Trigonal Ni7Pd2 from first principles

This crystal was modelled from Ni7Au2 (P-31m; itself a constructed crystal) by replacing Au by Pd.

How was it computed?
VASP relaxed the cell in PBEsol, with PBE PAW potentials (Ni, Pd), a 450 eV cutoff, Gaussian smearing of 0.1 eV. That geometry also served for r2SCAN (Quantum ESPRESSO). A copy was also relaxed with the machine-learned potential MACE-MPA-0.

Computing times, on virtual CPUs of a shared AMD EPYC server
Method | k-points | One run
PBEsol (VASP) | 9×9×6 | not given
r2SCAN (Quantum ESPRESSO) | 9×9×6 | 16 min on 16 CPUs
MACE-MPA-0 | n/a | under 1 s on 1 CPU
PBEsol+DMFT (w2dynamics) | 10×10×6 | not given
One run is the wall time to compute the 9-atom cell from scratch, at fixed geometry with those k-points, plus any analysis of its bands, orbitals and charges, which differs between methods. DMFT's k-points and times are for primitive cells, which can have fewer atoms, and one run covers its bands and all the iterations of its loop.

Bulk Ni7Pd2 was computed with parallel spins. At its relaxed geometry under PBEsol, one antiparallel start ends about 65 meV per magnetic atom higher, and no other order was tried.

What does the calculation predict?
Method | Formation energy (eV/atom) | Spin moment per atom (μB) | Volume per atom (Å³) | Bulk modulus (GPa)
PBEsol | 0.056 | 0.57 | 11.45 | n/a
MACE-MPA-0 | 0.057 | n/a | 12.06 | 194
r2SCAN | n/a | 0.64 | n/a | n/a

It has no band gap in PBEsol, and the states at the Fermi level are mainly Ni d. Dynamical mean-field theory (PBEsol+DMFT in w2dynamics; U = 8.5 eV and J = 0.93 eV on Ni d; U = 5.1 eV and J = 0.7 eV on Pd d) describes the paramagnet at 600 K. Such results depend on U and J. The paramagnet is a Fermi liquid. It has a mass enhancement of 2.5 and no large unscreened d moment.

What is known of its stability?
At 0 K, MACE-MPA-0 finds no imaginary vibration in a supercell of 72 atoms. In PBEsol it is unstable against its elements.

Where are the atoms?
The crystal is trigonal (P-31m). Its primitive cell in JSON:
{"lattice_angstrom": [[4.4043, 0.0, 0.0], [-2.2022, 3.8143, 0.0], [0.0, 0.0, 6.1363]], "species": ["Ni", "Ni", "Ni", "Ni", "Ni", "Ni", "Ni", "Pd", "Pd"], "fractional": [[0.0, 0.0, 0.0], [0.3287, 0.0, 0.3426], [0.6713, 0.0, 0.6574], [0.0, 0.3287, 0.3426], [0.0, 0.6713, 0.6574], [0.6713, 0.6713, 0.3426], [0.3287, 0.3287, 0.6574], [0.3333, 0.6667, 0.0], [0.6667, 0.3333, 0.0]]}